Relaxed point defects in Zn3WN4 (Pmn21)

Each is one defect in a periodic cell, named by the atoms that it adds and removes. Nearby atoms may have rearranged, and its site needn't be the most stable one. Unless it was free, the lattice is the bulk crystal's, which may come from another functional.

One N vacancy (N31W8Zn24, charge -3), loosely relaxed in r2SCAN+rVV10:
63
Lattice="6.4954 5.6175 -5.2932 6.4954 -5.6175 -5.2932 -6.4954 5.6175 -5.2932" pbc="T T T"
N 6.494 4.64 -14.006
Zn 4.844 3.736 -13.232
Zn 8.144 3.736 -13.232
N 3.264 6.572 -11.37
N 6.494 0.82 -11.308
N 3.221 0.957 -11.348
N 9.767 0.955 -11.346
N 1.536 3.777 -11.17
N 4.959 3.787 -11.204
N 8.028 3.785 -11.204
N 1.54 9.385 -11.205
Zn 4.889 1.848 -10.625
Zn 8.099 1.846 -10.623
Zn 1.602 1.901 -10.571
Zn 3.207 4.662 -10.577
W 6.494 4.672 -10.581
Zn 1.597 7.442 -10.576
W -0.001 10.266 -10.583
W -0.002 4.675 -10.322
N 6.494 -0.94 -8.781
N 6.494 4.642 -8.712
N 3.272 -0.838 -8.577
N 9.716 -0.839 -8.578
N -1.725 1.769 -8.56
N 1.722 1.77 -8.559
N 4.8 1.834 -8.591
N 8.187 1.833 -8.588
N 3.278 4.839 -8.557
N -1.762 7.46 -8.56
N 1.758 7.459 -8.559
Zn -1.38 3.867 -8.166
Zn 1.377 3.866 -8.165
Zn 0 6.284 -8.17
Zn 4.922 -1.837 -7.869
Zn 8.066 -1.838 -7.871
Zn -0.001 0.948 -7.944
W 3.263 0.932 -7.948
Zn 6.492 0.907 -7.889
W 9.726 0.931 -7.947
Zn 4.839 3.735 -7.94
Zn 8.149 3.734 -7.94
W 3.292 6.592 -7.931
N 3.227 0.955 -6.077
N -1.533 3.793 -6.012
N 1.529 3.792 -6.012
N 6.494 -4.829 -5.912
N 4.954 -1.84 -5.873
N -0.002 0.818 -5.913
N 6.494 0.814 -5.879
N 4.952 3.768 -5.912
W -0.002 4.679 -5.359
Zn 4.89 -3.718 -5.277
Zn 3.283 -0.955 -5.284
Zn 4.895 1.824 -5.283
Zn -1.619 1.909 -5.317
Zn 1.614 1.908 -5.316
Zn -3.227 4.663 -5.327
Zn 3.223 4.661 -5.327
N 3.215 -0.78 -3.264
N -1.667 1.877 -3.284
N 1.663 1.876 -3.283
Zn -0.002 0.947 -2.652
W 3.201 0.974 -2.639

One N vacancy (N31W8Zn24, charge -1), loosely relaxed in r2SCAN+rVV10:
63
Lattice="6.4954 5.6175 -5.2932 6.4954 -5.6175 -5.2932 -6.4954 5.6175 -5.2932" pbc="T T T"
N 6.497 4.552 -14.119
Zn 4.867 3.752 -13.268
Zn 8.126 3.753 -13.266
W 3.291 6.583 -13.226
N 3.254 0.966 -11.358
N 9.74 0.967 -11.358
N 3.345 6.595 -11.352
N 1.562 9.393 -11.274
N 6.497 0.819 -11.213
N 1.547 3.793 -11.198
N 4.958 3.8 -11.22
N 8.038 3.799 -11.22
W 6.498 4.772 -10.817
Zn 1.597 1.856 -10.581
Zn 4.886 1.874 -10.579
Zn 8.108 1.874 -10.579
W 0.003 4.682 -10.588
Zn 3.26 4.696 -10.57
Zn 1.665 7.497 -10.61
N 6.498 4.773 -8.836
N 6.497 -0.946 -8.716
N 0.002 4.666 -8.723
N 3.239 -0.798 -8.572
N 9.756 -0.798 -8.573
N -1.65 1.815 -8.552
N 1.655 1.815 -8.551
N 4.764 1.839 -8.558
N 8.232 1.839 -8.557
N 3.237 4.81 -8.558
N -1.705 7.455 -8.574
N 1.709 7.455 -8.572
Zn 6.498 0.966 -7.951
Zn 4.935 3.797 -8.029
Zn 8.06 3.796 -8.028
Zn 0.002 6.572 -7.957
Zn 4.853 -1.849 -7.938
Zn 8.142 -1.849 -7.938
W 3.21 0.966 -7.931
Zn -1.625 3.736 -7.935
Zn 1.631 3.737 -7.937
W -3.243 6.578 -7.934
W 3.248 6.577 -7.934
Zn 0.003 0.777 -7.749
N 3.157 0.977 -6.057
N 4.938 3.776 -5.981
N 6.498 -4.798 -5.938
N 4.954 -1.824 -5.904
N 6.499 0.832 -5.917
N -1.519 3.753 -5.906
N 1.524 3.753 -5.907
W 6.498 4.646 -5.375
Zn 4.902 -3.762 -5.288
Zn 3.241 -0.924 -5.276
Zn -1.359 1.773 -5.286
Zn 1.37 1.773 -5.286
Zn 4.838 1.879 -5.318
Zn -3.241 4.659 -5.315
W 0.003 4.668 -5.293
Zn 3.245 4.66 -5.317
N 3.263 -0.808 -3.263
N -1.729 1.866 -3.249
N 1.733 1.865 -3.249
Zn 0.002 0.941 -2.694

One N vacancy (N31W8Zn24, charge -2, atomic moments summing to 0.8 μB), loosely relaxed in r2SCAN+rVV10:
63
Lattice="6.4954 5.6175 -5.2932 6.4954 -5.6175 -5.2932 -6.4954 5.6175 -5.2932" pbc="T T T"
N 6.494 4.645 -14.017
Zn 4.85 3.749 -13.234
Zn 8.139 3.749 -13.234
N 3.234 0.967 -11.362
N 9.753 0.967 -11.362
N 3.256 6.577 -11.37
N 6.493 0.813 -11.308
N 1.535 3.794 -11.151
N 4.958 3.79 -11.207
N 8.03 3.788 -11.207
N 1.543 9.396 -11.212
Zn 1.604 1.891 -10.575
Zn 4.895 1.854 -10.621
Zn 8.092 1.852 -10.62
Zn 3.226 4.675 -10.58
W 6.494 4.673 -10.582
Zn 1.593 7.459 -10.588
W -0.002 4.669 -10.364
N 6.493 -0.949 -8.772
N 6.494 4.645 -8.712
N 3.277 -0.834 -8.572
N 9.71 -0.837 -8.572
N -1.725 1.779 -8.561
N 1.722 1.782 -8.56
N 4.797 1.836 -8.588
N 8.189 1.833 -8.587
N 3.21 4.808 -8.553
N -1.745 7.47 -8.564
N 1.743 7.47 -8.562
Zn 0 6.328 -8.175
Zn -1.376 3.811 -8.11
Zn 1.371 3.813 -8.109
Zn 4.911 -1.854 -7.877
Zn 8.075 -1.854 -7.878
Zn -0.001 0.94 -7.948
W 3.264 0.935 -7.946
Zn 6.492 0.913 -7.898
W 9.723 0.934 -7.946
Zn 4.825 3.743 -7.948
Zn 8.161 3.741 -7.948
W 3.261 6.579 -7.941
N 3.235 0.96 -6.076
N -1.533 3.787 -5.998
N 1.529 3.787 -5.998
N 6.495 -4.816 -5.917
N 4.956 -1.824 -5.857
N -0.002 0.817 -5.915
N 6.493 0.818 -5.889
N 4.95 3.781 -5.919
Zn 4.888 -3.727 -5.283
Zn 3.265 -0.944 -5.286
Zn 4.898 1.844 -5.295
Zn -1.62 1.898 -5.313
Zn 1.615 1.898 -5.311
Zn -3.229 4.67 -5.325
W -0.002 4.677 -5.35
Zn 3.226 4.67 -5.324
W 6.495 4.658 -5.3
N 3.282 -0.811 -3.259
N -1.687 1.853 -3.277
N 1.685 1.852 -3.276
Zn -0.002 0.943 -2.656
W 3.233 0.961 -2.649

One Zn vacancy (N32W8Zn23, charge -2), loosely relaxed in r2SCAN+rVV10:
63
Lattice="6.4954 5.6175 -5.2932 6.4954 -5.6175 -5.2932 -6.4954 5.6175 -5.2932" pbc="T T T"
N 6.497 4.504 -14.118
Zn 4.881 3.794 -13.236
Zn 8.113 3.797 -13.235
N 3.249 0.953 -11.381
N 9.745 0.953 -11.381
N 3.246 6.593 -11.361
N 1.562 9.382 -11.254
N 6.497 0.813 -11.218
N 1.534 3.777 -11.218
N 4.938 3.786 -11.214
N 8.056 3.786 -11.214
Zn 1.588 1.845 -10.557
Zn 4.875 1.878 -10.588
Zn 8.12 1.878 -10.588
Zn 3.245 4.685 -10.615
W 6.498 4.678 -10.586
Zn 1.625 7.495 -10.579
N 6.496 -0.973 -8.729
N 6.497 4.645 -8.701
N 0.001 4.663 -8.722
N 3.249 -0.827 -8.595
N 9.745 -0.827 -8.594
N 4.835 1.816 -8.571
N 8.159 1.815 -8.571
N -1.87 1.911 -8.609
N 1.875 1.911 -8.61
N 3.249 4.814 -8.582
N -1.708 7.461 -8.556
N 1.711 7.46 -8.555
Zn 4.85 -1.869 -7.952
Zn 8.142 -1.869 -7.952
W 3.264 0.952 -7.952
W 9.732 0.953 -7.953
Zn 4.859 3.731 -7.975
Zn 8.134 3.729 -7.976
Zn 0.002 6.574 -7.952
Zn 6.497 0.93 -7.933
Zn -1.624 3.735 -7.943
Zn 1.625 3.734 -7.944
W 3.254 6.572 -7.949
N 3.252 0.976 -6.068
N 4.936 3.766 -5.96
N 6.497 -4.792 -5.911
N 4.963 -1.84 -5.924
N 6.497 0.812 -5.902
N -1.537 3.788 -5.924
N 1.539 3.787 -5.925
N 0.001 0.797 -5.785
Zn 4.911 -3.773 -5.263
W 6.496 -0.955 -5.296
Zn 3.253 -0.932 -5.321
Zn -1.603 1.856 -5.339
Zn 1.605 1.855 -5.338
Zn 4.874 1.877 -5.287
W 6.497 4.635 -5.331
Zn -3.26 4.669 -5.31
W 0.002 4.667 -5.302
Zn 3.262 4.67 -5.31
N 3.249 -0.803 -3.288
N -1.705 1.841 -3.277
N 1.707 1.841 -3.277
W 3.245 0.955 -2.658
Zn 0.001 0.926 -2.647

One W vacancy (N32W7Zn24, charge -5, atomic moments summing to 0.7 μB), loosely relaxed in r2SCAN+rVV10:
63
Lattice="6.4954 5.6175 -5.2932 6.4954 -5.6175 -5.2932 -6.4954 5.6175 -5.2932" pbc="T T T"
N 6.491 4.633 -13.987
Zn 4.814 3.749 -13.215
Zn 8.167 3.75 -13.217
N 3.218 0.924 -11.379
N 9.774 0.928 -11.378
N 3.303 6.592 -11.393
N 1.642 3.772 -11.259
N 6.495 0.937 -11.178
N 4.977 3.809 -11.206
N 8.012 3.809 -11.206
N 1.543 9.378 -11.192
Zn 4.852 1.878 -10.619
Zn 8.139 1.878 -10.621
Zn 1.535 2.016 -10.631
Zn 3.142 4.678 -10.619
W 6.494 4.676 -10.573
Zn 1.597 7.353 -10.603
W -0.002 10.245 -10.566
N 6.495 -0.966 -8.961
N 6.492 4.636 -8.697
N 3.242 -0.803 -8.584
N 9.744 -0.801 -8.584
N -1.685 1.796 -8.592
N 1.683 1.794 -8.591
N 4.762 1.838 -8.598
N 8.226 1.839 -8.598
N 3.303 4.807 -8.569
N -1.753 7.48 -8.573
N 1.753 7.481 -8.572
Zn -1.61 3.758 -8.155
Zn 1.608 3.759 -8.16
Zn 0 6.565 -8.097
Zn 6.495 0.766 -7.953
W 3.231 0.948 -7.963
W 9.758 0.951 -7.964
Zn 5.031 -1.787 -7.853
Zn -0.002 0.946 -7.931
Zn 4.867 3.712 -7.918
Zn 8.115 3.712 -7.917
N -0.001 4.691 -7.941
W 3.279 6.564 -7.939
Zn 7.958 -1.788 -7.847
N 3.19 0.974 -6.099
N 4.846 -1.844 -5.971
N 6.493 1 -6.043
N 6.494 -4.859 -5.889
N -0.001 0.824 -5.913
N -1.619 3.735 -5.903
N 1.617 3.737 -5.907
N 4.948 3.762 -5.899
W -0.001 4.683 -5.623
Zn 4.963 -3.599 -5.337
Zn 3.347 -0.939 -5.325
Zn 4.897 1.737 -5.309
Zn -1.609 1.887 -5.266
Zn 1.606 1.89 -5.267
Zn -3.238 4.661 -5.298
Zn 3.234 4.664 -5.297
N 3.189 -0.815 -3.276
N -1.673 1.813 -3.26
N 1.674 1.81 -3.261
Zn 0.001 0.932 -2.604
W 3.217 0.944 -2.646

One interstitial N atom (N33W8Zn24, charge +1), loosely relaxed in r2SCAN+rVV10:
65
Lattice="6.4954 5.6175 -5.2932 6.4954 -5.6175 -5.2932 -6.4954 5.6175 -5.2932" pbc="T T T"
N 6.463 4.575 -13.968
Zn 4.818 3.714 -13.195
Zn 8.138 3.726 -13.206
N 9.724 0.93 -11.374
N 3.27 6.585 -11.392
N 3.314 0.949 -11.337
N 6.514 0.8 -11.2
N 4.97 3.769 -11.185
N 8.053 3.764 -11.185
N 1.596 3.868 -11.217
N 1.563 9.331 -11.2
N 0.598 0.842 -10.759
Zn 8.099 1.848 -10.58
W 0.021 4.665 -10.57
Zn 3.306 4.738 -10.584
W 6.514 4.651 -10.582
Zn 1.642 7.426 -10.565
Zn 4.954 1.863 -10.544
W 0.05 10.164 -10.528
Zn 2.016 2.149 -10.426
N 6.493 -0.964 -8.705
N 0.018 4.653 -8.712
N 6.508 4.651 -8.708
N 9.747 -0.821 -8.558
N -1.668 1.816 -8.589
N 8.216 1.821 -8.562
N 3.267 4.802 -8.568
N 3.226 -0.813 -8.537
N 4.814 1.825 -8.529
N -1.715 7.427 -8.526
N 1.691 7.432 -8.549
N 1.754 1.868 -8.449
W 9.761 0.945 -7.957
W 3.236 6.562 -7.952
Zn 4.854 -1.859 -7.945
Zn 8.128 -1.864 -7.938
Zn 0.027 0.925 -7.943
W 3.283 0.944 -7.887
Zn 6.513 0.93 -7.915
Zn -1.603 3.74 -7.92
Zn 4.874 3.742 -7.901
Zn 8.136 3.729 -7.932
Zn 1.649 3.787 -7.879
W -3.244 6.547 -7.91
Zn -0.008 6.55 -7.919
N 3.273 0.931 -6.025
N 4.961 -1.804 -5.93
N 0.018 0.806 -5.899
N 6.509 0.808 -5.889
N 4.952 3.716 -5.892
N -1.536 3.793 -5.909
N 1.555 3.781 -5.873
Zn 4.633 -3.594 -5.263
Zn 3.246 -0.934 -5.257
Zn -1.615 1.889 -5.346
Zn 1.655 1.873 -5.293
Zn 3.289 4.643 -5.291
Zn -3.236 4.677 -5.26
W 0.009 4.66 -5.273
Zn 4.893 1.842 -5.25
N -1.765 1.868 -3.325
N 3.259 -0.835 -3.232
N 1.712 1.832 -3.232
Zn -0.042 0.992 -2.981
N -0.416 0.708 -0.912

One interstitial N atom (N33W8Zn24, charge +3), loosely relaxed in r2SCAN+rVV10:
65
Lattice="6.4954 5.6175 -5.2932 6.4954 -5.6175 -5.2932 -6.4954 5.6175 -5.2932" pbc="T T T"
N 6.508 4.549 -13.992
Zn 4.831 3.715 -13.178
Zn 8.181 3.71 -13.181
W 3.262 6.545 -13.225
N 9.723 0.92 -11.363
N 3.253 6.562 -11.363
N 3.303 0.939 -11.341
N 6.51 0.785 -11.207
N 1.579 3.834 -11.215
N 4.977 3.756 -11.176
N 8.061 3.755 -11.175
N 1.545 9.329 -11.173
N 0.595 0.898 -10.867
Zn 8.078 1.833 -10.574
W 6.518 4.638 -10.578
W 0.013 4.673 -10.572
Zn 3.307 4.716 -10.58
Zn 4.963 1.847 -10.546
Zn 1.633 7.403 -10.547
W 0.045 10.16 -10.521
Zn 2.09 2.177 -10.393
N 6.501 -0.972 -8.704
N 6.512 4.643 -8.692
N 0.004 4.654 -8.721
N -1.668 1.807 -8.562
N 8.226 1.812 -8.551
N 3.263 4.775 -8.553
N 3.239 -0.814 -8.546
N 9.761 -0.832 -8.542
N 4.816 1.82 -8.526
N 1.742 1.859 -8.476
N -1.708 7.444 -8.541
N 1.697 7.429 -8.538
Zn 4.863 -1.862 -7.954
Zn 8.136 -1.87 -7.94
W 3.286 0.936 -7.898
Zn 6.525 0.916 -7.924
Zn 0.03 0.975 -7.912
Zn -1.611 3.742 -7.911
Zn 4.874 3.73 -7.93
Zn 8.144 3.712 -7.943
Zn 1.622 3.787 -7.884
W -3.235 6.548 -7.921
W 3.231 6.542 -7.943
Zn -0.01 6.551 -7.922
N 3.28 0.94 -6.036
N 4.954 -1.81 -5.933
N 0.019 0.795 -5.894
N 6.496 0.809 -5.897
N -1.535 3.776 -5.908
N 1.557 3.773 -5.888
N 4.972 3.768 -5.883
Zn 3.241 -0.927 -5.263
Zn 4.888 1.821 -5.257
Zn -1.632 1.879 -5.343
Zn 1.66 1.877 -5.306
W 0.01 4.65 -5.275
Zn -3.219 4.665 -5.269
Zn 3.245 4.665 -5.258
Zn 4.518 -3.532 -5.189
N -1.769 1.858 -3.307
N 3.257 -0.837 -3.236
N 1.726 1.83 -3.245
Zn -0.036 0.997 -3.107
N -0.407 0.928 -0.92

One interstitial N atom (N33W8Zn24, charge -1), loosely relaxed in r2SCAN+rVV10:
65
Lattice="6.4954 5.6175 -5.2932 6.4954 -5.6175 -5.2932 -6.4954 5.6175 -5.2932" pbc="T T T"
N 6.525 4.661 -14.018
Zn 4.872 3.769 -13.248
Zn 8.024 3.674 -13.132
N 3.239 1.115 -11.528
N 9.737 0.973 -11.377
N 3.24 6.59 -11.37
N 1.48 9.356 -11.319
N 6.441 0.836 -11.219
N 1.543 3.805 -11.223
N 4.935 3.807 -11.224
N 7.993 3.752 -11.105
Zn 8.085 1.833 -10.584
Zn 1.638 1.897 -10.565
Zn 4.843 1.9 -10.569
W 0.013 4.693 -10.581
Zn 3.238 4.687 -10.599
W 6.468 4.69 -10.582
Zn 1.595 7.491 -10.598
W 0.033 10.306 -10.599
N 3.223 -0.361 -9.298
N 6.45 -0.952 -8.724
N 0.014 4.717 -8.719
N 6.468 4.715 -8.72
N 9.735 -0.811 -8.556
N -1.711 1.812 -8.573
N 8.188 1.809 -8.572
N 3.242 4.842 -8.573
N 1.679 7.438 -8.58
N -1.696 7.504 -8.638
N 1.665 1.957 -8.541
N 4.81 1.955 -8.547
Zn -1.612 3.741 -8.054
Zn 8.094 3.737 -8.054
Zn 8.102 -1.848 -7.954
N 3.239 -1.027 -8.022
Zn 0.025 0.957 -7.96
W 3.238 1.007 -8.05
Zn 6.449 0.961 -7.956
Zn -0.042 6.594 -7.951
W 3.242 6.599 -7.951
W 9.735 0.951 -7.941
Zn 1.624 3.825 -7.91
Zn 4.861 3.823 -7.91
Zn 4.952 -1.939 -7.844
N 3.24 0.988 -6.078
N -1.495 3.738 -6.024
N 6.535 -4.781 -5.927
N 0.002 0.827 -5.941
N 6.478 0.829 -5.938
N 1.527 3.855 -5.896
N 4.957 3.856 -5.897
N 4.983 -1.862 -5.815
Zn -3.252 4.662 -5.801
Zn 3.24 -0.87 -5.365
Zn 1.634 1.899 -5.383
Zn 4.845 1.901 -5.38
Zn 4.893 -3.781 -5.291
Zn -1.609 1.871 -5.307
W -0.046 4.687 -5.305
Zn 3.241 4.696 -5.284
N 3.24 -0.815 -3.28
N -1.692 1.821 -3.289
N 1.681 1.888 -3.345
W 3.239 1.01 -2.769
Zn 0.029 0.974 -2.66

One interstitial N atom (N33W8Zn24, charge -3), loosely relaxed in r2SCAN+rVV10:
65
Lattice="6.4954 5.6175 -5.2932 6.4954 -5.6175 -5.2932 -6.4954 5.6175 -5.2932" pbc="T T T"
N 6.381 4.587 -14.1
Zn 4.814 3.673 -13.264
Zn 8.111 3.911 -13.279
N 3.25 0.944 -11.43
N 3.249 6.547 -11.38
N 9.744 1.019 -11.277
N 1.505 3.766 -11.28
N 4.994 3.766 -11.279
N 1.538 9.406 -11.255
N 6.514 0.816 -11.24
N 8.04 3.835 -11.222
Zn 8.084 1.908 -10.59
W 0.022 4.667 -10.588
W 6.477 4.667 -10.588
Zn 3.251 4.53 -10.456
Zn 1.666 7.515 -10.547
Zn 1.67 1.901 -10.438
Zn 4.825 1.899 -10.439
N 3.248 2.881 -9.055
N 6.612 -1.032 -8.806
N 0.053 4.628 -8.719
N 6.442 4.627 -8.719
N 3.249 -0.794 -8.633
N 9.744 -0.841 -8.617
N -1.747 1.846 -8.569
N 8.244 1.846 -8.568
N 3.242 5.253 -8.572
N -1.704 7.402 -8.62
N 1.635 7.62 -8.555
N 1.424 1.459 -8.51
N 5.074 1.461 -8.509
Zn 1.702 3.615 -8.054
Zn 4.799 3.605 -8.054
Zn 8.18 -1.947 -7.972
Zn 4.883 -1.708 -7.986
W 3.248 1.059 -8.037
Zn -1.611 3.751 -7.969
Zn 8.108 3.751 -7.97
Zn 0.036 6.572 -7.964
Zn -0.198 0.783 -7.866
Zn 6.696 0.782 -7.866
W 9.745 0.918 -7.947
W 3.248 6.855 -7.877
N 3.248 1.029 -6.122
N -1.535 3.788 -5.961
N 1.561 3.778 -6.024
N 4.939 3.778 -6.024
N 6.479 -4.801 -5.947
N 4.954 -1.783 -5.928
N -0.068 0.823 -5.854
N 6.566 0.823 -5.855
Zn 3.249 -0.861 -5.38
Zn 1.608 1.873 -5.37
Zn 4.889 1.873 -5.37
W 0.034 4.662 -5.366
Zn 3.25 4.71 -5.396
W 6.466 4.663 -5.366
Zn 4.908 -3.71 -5.297
Zn -1.664 1.898 -5.255
Zn -3.246 4.684 -5.316
N 3.249 -0.851 -3.324
N 1.706 1.783 -3.325
N -1.635 2.001 -3.263
W 3.25 0.915 -2.691
Zn -0.034 0.954 -2.671

One interstitial N atom (N33W8Zn24, charge +2, atomic moments summing to 0.8 μB), loosely relaxed in r2SCAN+rVV10:
65
Lattice="6.4954 5.6175 -5.2932 6.4954 -5.6175 -5.2932 -6.4954 5.6175 -5.2932" pbc="T T T"
N 6.505 4.555 -13.985
Zn 4.829 3.708 -13.181
Zn 8.182 3.707 -13.184
W 3.265 6.552 -13.236
N 9.722 0.925 -11.367
N 3.257 6.576 -11.377
N 3.308 0.944 -11.34
N 6.503 0.788 -11.206
N 4.973 3.764 -11.179
N 8.058 3.753 -11.178
N 1.583 3.861 -11.218
N 1.547 9.33 -11.18
N 0.591 0.891 -10.854
Zn 8.082 1.832 -10.583
W 6.519 4.639 -10.579
W 0.011 4.673 -10.571
Zn 3.303 4.732 -10.581
Zn 1.629 7.408 -10.554
Zn 4.958 1.857 -10.545
W 0.047 10.177 -10.524
Zn 2.077 2.187 -10.411
N 6.5 -0.97 -8.708
N 0.01 4.648 -8.718
N 6.517 4.643 -8.7
N -1.666 1.808 -8.569
N 8.222 1.805 -8.563
N 3.27 4.785 -8.554
N 3.242 -0.816 -8.541
N 9.761 -0.831 -8.545
N 4.816 1.826 -8.528
N 1.75 1.857 -8.479
N -1.712 7.435 -8.54
N 1.695 7.422 -8.543
Zn 4.865 -1.865 -7.943
Zn 8.132 -1.868 -7.94
W 3.286 0.94 -7.899
Zn 6.518 0.919 -7.92
Zn 0.034 0.961 -7.925
Zn -1.607 3.739 -7.909
Zn 4.883 3.738 -7.915
Zn 8.146 3.707 -7.941
Zn 1.635 3.779 -7.887
W -3.239 6.549 -7.915
Zn -0.012 6.545 -7.921
W 3.235 6.549 -7.945
N 3.268 0.935 -6.037
N 4.953 -1.802 -5.927
N 0.019 0.798 -5.896
N 6.491 0.816 -5.895
N -1.54 3.777 -5.905
N 1.559 3.778 -5.885
N 4.971 3.755 -5.877
Zn 3.241 -0.929 -5.253
Zn 4.876 1.827 -5.257
Zn -1.628 1.875 -5.338
Zn 1.655 1.877 -5.301
W 0.006 4.646 -5.275
Zn -3.227 4.67 -5.262
Zn 3.255 4.664 -5.266
Zn 4.55 -3.545 -5.211
N -1.761 1.856 -3.309
N 3.258 -0.838 -3.228
N 1.721 1.83 -3.242
Zn -0.032 0.989 -3.061
N -0.431 0.856 -0.915

One interstitial N atom (N33W8Zn24, charge -2, atomic moments summing to 0.8 μB), loosely relaxed in r2SCAN+rVV10:
65
Lattice="6.4954 5.6175 -5.2932 6.4954 -5.6175 -5.2932 -6.4954 5.6175 -5.2932" pbc="T T T"
N 6.41 4.608 -14.085
Zn 4.829 3.692 -13.256
Zn 8.111 3.884 -13.269
N 3.249 0.938 -11.43
N 3.249 6.559 -11.378
N 9.744 1.007 -11.299
N 1.518 3.761 -11.259
N 4.98 3.761 -11.258
N 6.513 0.812 -11.243
N 8.037 3.828 -11.224
N 1.534 9.405 -11.249
Zn 8.091 1.904 -10.596
W 0.022 4.664 -10.588
W 6.476 4.665 -10.588
Zn 1.658 7.51 -10.558
Zn 1.639 1.859 -10.497
Zn 4.859 1.859 -10.496
Zn 3.249 4.552 -10.496
N 3.25 2.76 -9.054
N 6.584 -1.012 -8.792
N 0.048 4.637 -8.72
N 6.449 4.637 -8.72
N 3.249 -0.776 -8.639
N 9.744 -0.836 -8.599
N -1.747 1.85 -8.578
N 8.245 1.849 -8.577
N 3.246 5.161 -8.571
N -1.704 7.417 -8.615
N 1.655 7.593 -8.555
N 1.431 1.573 -8.511
N 5.068 1.573 -8.51
Zn 8.165 -1.926 -7.963
Zn 4.883 -1.735 -7.975
W 3.249 1.037 -8.029
Zn 1.705 3.659 -8.029
Zn 4.796 3.655 -8.028
Zn -1.614 3.753 -7.97
Zn 8.111 3.752 -7.97
Zn 0.024 6.572 -7.97
Zn -0.183 0.815 -7.879
Zn 6.682 0.814 -7.879
W 9.745 0.927 -7.946
W 3.248 6.801 -7.891
N 3.248 1.014 -6.128
N -1.532 3.788 -5.956
N 1.564 3.78 -6.003
N 4.934 3.78 -6.002
N 6.48 -4.805 -5.95
N 4.956 -1.79 -5.931
N -0.058 0.817 -5.867
N 6.555 0.817 -5.867
Zn 3.249 -0.874 -5.365
Zn 1.61 1.87 -5.361
Zn 4.887 1.871 -5.362
W 0.031 4.661 -5.356
Zn 3.249 4.707 -5.357
W 6.468 4.661 -5.356
Zn 4.901 -3.714 -5.303
Zn -1.656 1.893 -5.266
Zn -3.247 4.677 -5.331
N 3.249 -0.842 -3.32
N 1.706 1.799 -3.321
N -1.654 1.974 -3.263
W 3.249 0.924 -2.693
Zn -0.023 0.954 -2.677

One interstitial W atom (N32W9Zn24, charge +6), loosely relaxed in r2SCAN+rVV10:
65
Lattice="6.4954 5.6175 -5.2932 6.4954 -5.6175 -5.2932 -6.4954 5.6175 -5.2932" pbc="T T T"
N 6.525 4.711 -13.967
Zn 4.873 3.71 -13.608
Zn 8.115 3.753 -13.195
Zn 3.252 4.818 -11.713
N 3.233 6.775 -11.483
N 9.728 0.982 -11.389
N 6.619 0.762 -11.254
N 3.238 0.972 -11.321
N 7.955 3.816 -11.188
N 1.52 9.43 -11.181
N 1.752 3.698 -10.911
N 4.72 3.7 -10.89
Zn 1.454 1.61 -10.773
Zn 5.022 1.631 -10.782
Zn 8.116 1.915 -10.606
Zn 1.607 7.519 -10.566
W 0.036 4.659 -10.549
W 6.433 4.663 -10.545
W -0.012 10.276 -10.549
W 3.23 3.292 -9.654
N 6.443 -0.906 -8.672
N 1.839 1.975 -8.67
N 4.628 1.978 -8.667
N -0.082 4.714 -8.719
N 6.55 4.715 -8.715
N -1.679 1.936 -8.605
N 8.145 1.937 -8.605
N 3.238 -0.824 -8.538
N 9.729 -0.762 -8.49
N 3.226 4.686 -8.526
N -1.704 7.421 -8.54
N 1.736 7.471 -8.549
Zn 8.084 -1.904 -8.269
W 9.729 1.126 -8.047
Zn 0.032 6.592 -7.967
Zn 4.854 -1.865 -7.901
Zn -0.116 0.927 -7.907
W 3.234 0.89 -7.894
Zn 6.579 0.933 -7.912
Zn -1.693 3.811 -7.898
Zn 8.16 3.809 -7.896
W -3.261 6.569 -7.924
W 3.233 6.575 -7.94
Zn 1.255 3.682 -7.721
Zn 5.209 3.686 -7.718
N 3.235 0.898 -6.065
N 6.344 -4.855 -5.962
N 5.009 -1.804 -5.893
N -0.059 0.786 -5.905
N 6.525 0.782 -5.907
N -1.545 3.813 -5.89
N 1.534 3.711 -5.806
N 4.934 3.713 -5.802
Zn 3.231 4.671 -5.36
Zn 4.846 -3.706 -5.311
Zn 3.233 -0.995 -5.271
Zn 1.597 1.773 -5.271
Zn 4.875 1.77 -5.273
Zn -1.641 1.905 -5.27
Zn -3.259 4.653 -5.262
W -0.013 4.657 -5.254
N 3.233 -0.782 -3.268
N -1.764 1.852 -3.256
N 1.679 1.808 -3.245
Zn -0.058 0.978 -2.675

One interstitial W atom (N32W9Zn24, charge +5, atomic moments summing to 0.9 μB), loosely relaxed in r2SCAN+rVV10:
65
Lattice="6.4954 5.6175 -5.2932 6.4954 -5.6175 -5.2932 -6.4954 5.6175 -5.2932" pbc="T T T"
N 6.52 4.708 -13.965
Zn 4.877 3.727 -13.491
Zn 8.115 3.748 -13.199
Zn 3.239 4.825 -11.634
N 3.231 6.775 -11.477
N 9.727 0.978 -11.398
N 6.618 0.753 -11.262
N 3.232 0.99 -11.31
N 7.959 3.805 -11.195
N 1.524 9.436 -11.182
N 1.714 3.708 -10.975
N 4.753 3.708 -10.963
Zn 1.424 1.688 -10.821
Zn 5.04 1.684 -10.822
Zn 8.116 1.907 -10.607
W 0.039 4.657 -10.563
W 6.429 4.657 -10.561
Zn 1.596 7.52 -10.584
W -0.014 10.273 -10.544
W 3.234 3.225 -9.563
N 6.452 -0.91 -8.671
N 1.79 1.935 -8.669
N 4.678 1.938 -8.669
N -0.072 4.705 -8.726
N 6.541 4.705 -8.724
N -1.683 1.93 -8.607
N 8.153 1.932 -8.608
N 1.734 7.461 -8.56
N 3.238 -0.823 -8.532
N 9.73 -0.759 -8.501
N 3.234 4.672 -8.492
N -1.708 7.435 -8.529
Zn 8.088 -1.896 -8.179
W 9.73 1.113 -8.045
Zn 0.028 6.582 -7.979
Zn 4.858 -1.869 -7.906
W 3.235 0.892 -7.886
Zn -0.065 0.96 -7.94
Zn 6.536 0.962 -7.942
Zn -1.688 3.806 -7.903
Zn 8.157 3.806 -7.902
W -3.261 6.573 -7.915
W 3.233 6.57 -7.945
Zn 1.27 3.691 -7.727
Zn 5.197 3.696 -7.723
N 3.234 0.907 -6.055
N 6.343 -4.863 -5.969
N 5.002 -1.812 -5.9
N -0.056 0.787 -5.921
N 6.519 0.787 -5.923
N -1.546 3.817 -5.889
N 1.535 3.707 -5.808
N 4.937 3.711 -5.804
Zn 4.843 -3.711 -5.313
Zn 3.232 -0.994 -5.273
Zn 1.587 1.769 -5.262
Zn 4.879 1.773 -5.261
Zn -1.631 1.902 -5.289
Zn -3.257 4.675 -5.263
W -0.007 4.652 -5.251
Zn 3.234 4.663 -5.331
N 3.235 -0.777 -3.262
N -1.764 1.845 -3.266
N 1.68 1.814 -3.237
Zn -0.059 0.965 -2.686
